Relaxed crystal structures

Ba2Ni2S (P63/mmc), relaxed in r2SCAN:
{"group": "P6_3/mmc", "cell": {"a": 4.183, "c": 17.068}, "sites": [["S", "2a", 0, 0, 0], ["Ba", "4f", "1/3", "2/3", 0.1159], ["Ni", "2b", 0, 0, 0.25], ["Ni", "2d", "1/3", "2/3", 0.75]]}

BaNi2Sb2 (I4/mmm), relaxed in r2SCAN:
{"group": "I4/mmm", "cell": {"a": 4.511, "c": 11.278}, "sites": [["Ba", "2a", 0, 0, 0], ["Ni", "4d", 0, 0.5, 0.25], ["Sb", "4e", 0, 0, 0.3512]]}

BaNi2Te2 (I4/mmm), relaxed in r2SCAN:
{"group": "I4/mmm", "cell": {"a": 4.332, "c": 12.701}, "sites": [["Ba", "2a", 0, 0, 0], ["Ni", "4d", 0, 0.5, 0.25], ["Te", "4e", 0, 0, 0.3525]]}
